Relaxed structures from a DFT study of interstitial O at the 1/2⟨111⟩ edge dislocation in Ta (Im-3m)

They can include metastable forms and reference structures, such as a clean host or a free molecule. Learned potentials proposed many of the starting structures, and made any amorphous part.

The defect in the perfect supercell (OTa216), relaxed in PBEsol with the first 30 atoms held:
217
Lattice="22.7373 0 0 11.3687 20.8855 4.0194 0 0 8.0389" pbc="T T T"
Ta 14.211 0 0
Ta 15.158 0 2.68
Ta 15.158 4.641 2.68
Ta 15.158 9.283 2.68
Ta 12.316 13.924 2.68
Ta 15.158 13.924 2.68
Ta 18 13.924 2.68
Ta 14.211 11.603 4.019
Ta 19.895 16.244 4.019
Ta 31.264 16.244 4.019
Ta 16.106 0 5.359
Ta 13.263 13.924 5.359
Ta 16.106 13.924 5.359
Ta 24.632 18.565 5.359
Ta 27.474 18.565 5.359
Ta 15.158 2.321 6.699
Ta 15.158 6.962 6.699
Ta 15.158 11.603 6.699
Ta 9.474 16.244 6.699
Ta 20.843 16.244 6.699
Ta 14.211 13.924 8.039
Ta 17.053 13.924 8.039
Ta 25.58 18.565 8.039
Ta 28.422 18.565 8.039
Ta 16.106 11.603 9.379
Ta 10.421 16.244 9.379
Ta 21.79 16.244 9.379
Ta 23.685 18.565 10.719
Ta 26.527 18.565 10.719
Ta 29.369 18.565 10.719
Ta 8.522 0.005 0.001
Ta 1.857 2.241 1.331
Ta 4.724 2.305 1.319
Ta 7.566 2.337 1.333
Ta 10.413 2.32 1.342
Ta 13.26 2.32 1.341
Ta 16.099 2.321 1.338
Ta 18.934 2.317 1.335
Ta 21.76 2.299 1.325
Ta 13.27 6.959 1.345
Ta 7.659 6.982 1.367
Ta 10.441 6.963 1.353
Ta 4.949 7.217 1.502
Ta 23.668 4.619 2.64
Ta 3.788 4.659 2.628
Ta 6.633 0.011 2.674
Ta 9.473 0 2.68
Ta 12.314 0.001 2.679
Ta 9.473 4.639 2.687
Ta 12.316 4.637 2.684
Ta 17.994 4.644 2.674
Ta 20.831 4.643 2.668
Ta 6.637 4.659 2.698
Ta 6.667 9.326 2.721
Ta 9.501 9.292 2.696
Ta 12.324 9.283 2.687
Ta 18.004 9.282 2.679
Ta 20.85 9.281 2.681
Ta 23.692 9.278 2.684
Ta 26.528 9.354 2.733
Ta 9.477 13.928 2.683
Ta 20.841 13.923 2.68
Ta 23.681 13.924 2.683
Ta 26.523 13.939 2.686
Ta 29.37 13.942 2.688
Ta 2.833 2.301 3.982
Ta 5.669 2.334 4.005
Ta 8.513 2.325 4.018
Ta 11.36 2.321 4.021
Ta 14.206 2.322 4.02
Ta 17.044 2.321 4.014
Ta 19.878 2.319 4.007
Ta 22.717 2.305 3.986
Ta 8.542 6.966 4.048
Ta 11.373 6.956 4.032
Ta 14.213 6.96 4.022
Ta 17.054 6.964 4.017
Ta 19.9 6.967 4.011
Ta 22.751 6.961 3.997
Ta 25.597 6.975 4.029
Ta 8.532 11.609 4.029
Ta 11.375 11.605 4.024
Ta 17.055 11.603 4.019
Ta 19.897 11.603 4.021
Ta 22.736 11.6 4.021
Ta 25.575 11.618 4.04
Ta 28.425 11.631 4.046
Ta 11.368 16.237 4.017
Ta 14.213 16.237 4.016
Ta 17.057 16.242 4.017
Ta 22.734 16.245 4.021
Ta 25.575 16.248 4.022
Ta 28.418 16.25 4.022
Ta 5.708 6.986 4.115
Ta 4.719 4.627 5.349
Ta 18.943 4.647 5.347
Ta 21.774 4.637 5.33
Ta 24.607 4.617 5.264
Ta 13.267 18.548 5.348
Ta 7.581 0.003 5.357
Ta 10.42 0 5.358
Ta 13.262 0 5.359
Ta 7.565 4.642 5.382
Ta 10.416 4.636 5.367
Ta 13.262 4.639 5.362
Ta 16.103 4.643 5.357
Ta 7.599 9.298 5.393
Ta 10.439 9.284 5.372
Ta 13.272 9.282 5.364
Ta 16.11 9.282 5.359
Ta 18.956 9.283 5.358
Ta 21.803 9.278 5.361
Ta 24.647 9.269 5.373
Ta 27.483 9.302 5.396
Ta 10.424 13.925 5.36
Ta 18.949 13.924 5.36
Ta 21.789 13.921 5.361
Ta 24.626 13.924 5.367
Ta 27.47 13.935 5.369
Ta 30.318 13.932 5.365
Ta 10.417 18.553 5.355
Ta 16.112 18.557 5.352
Ta 18.95 18.569 5.358
Ta 21.79 18.567 5.359
Ta 30.312 18.562 5.36
Ta 3.788 2.249 6.646
Ta 6.625 2.325 6.695
Ta 9.466 2.321 6.698
Ta 12.312 2.321 6.699
Ta 17.992 2.321 6.692
Ta 20.815 2.312 6.683
Ta 23.65 2.277 6.657
Ta 23.679 6.944 6.68
Ta 6.648 6.984 6.738
Ta 9.485 6.96 6.711
Ta 12.322 6.959 6.705
Ta 18 6.966 6.695
Ta 20.843 6.964 6.692
Ta 6.643 11.632 6.716
Ta 9.488 11.611 6.705
Ta 12.325 11.605 6.702
Ta 18.003 11.602 6.7
Ta 20.844 11.602 6.699
Ta 23.683 11.592 6.705
Ta 26.526 11.614 6.718
Ta 12.319 16.24 6.696
Ta 15.162 16.242 6.696
Ta 18.003 16.244 6.697
Ta 23.682 16.245 6.701
Ta 26.523 16.247 6.702
Ta 29.367 16.248 6.702
Ta 12.305 20.857 6.682
Ta 15.16 20.875 6.68
Ta 29.36 20.883 6.696
Ta 32.197 20.878 6.693
Ta 3.792 6.944 6.75
Ta 2.63 4.385 7.876
Ta 11.365 0.002 8.038
Ta 17.046 -0.001 8.037
Ta 8.519 4.638 8.046
Ta 11.365 4.638 8.043
Ta 14.207 4.64 8.04
Ta 17.047 4.644 8.034
Ta 19.875 4.64 8.026
Ta 22.657 4.621 8.012
Ta 11.382 9.286 8.044
Ta 14.217 9.282 8.041
Ta 17.057 9.283 8.038
Ta 19.904 9.283 8.037
Ta 22.751 9.266 8.046
Ta 5.722 9.362 8.047
Ta 8.531 13.935 8.043
Ta 11.374 13.926 8.038
Ta 19.896 13.922 8.04
Ta 22.735 13.92 8.04
Ta 25.573 13.931 8.046
Ta 28.418 13.941 8.05
Ta 11.367 18.557 8.034
Ta 14.215 18.554 8.029
Ta 17.059 18.565 8.031
Ta 19.897 18.568 8.037
Ta 22.737 18.564 8.038
Ta 31.261 18.563 8.038
Ta 5.636 4.664 8.057
Ta 8.556 9.305 8.053
Ta 25.592 9.298 8.06
O 3.789 5.801 8.709
Ta 24.681 6.939 9.36
Ta 16.109 6.963 9.378
Ta 18.951 6.965 9.375
Ta 21.797 6.964 9.372
Ta 7.597 11.635 9.391
Ta 10.436 11.612 9.383
Ta 13.27 11.604 9.381
Ta 18.951 11.601 9.38
Ta 21.794 11.597 9.378
Ta 24.632 11.607 9.387
Ta 27.482 11.64 9.4
Ta 13.267 16.238 9.376
Ta 16.11 16.241 9.376
Ta 18.951 16.244 9.377
Ta 24.628 16.247 9.381
Ta 27.472 16.252 9.382
Ta 30.317 16.252 9.381
Ta 13.26 20.857 9.352
Ta 16.11 20.871 9.358
Ta 30.31 20.883 9.374
Ta 33.153 20.879 9.369
Ta 12.315 18.547 10.71
Ta 15.162 18.55 10.712
Ta 18.004 18.564 10.715
Ta 20.844 18.565 10.718
Ta 32.208 18.56 10.715
Ta 14.203 20.849 12.037
Ta 11.351 20.854 12.046
Ta 17.053 20.882 12.05
Ta 31.249 20.877 12.054
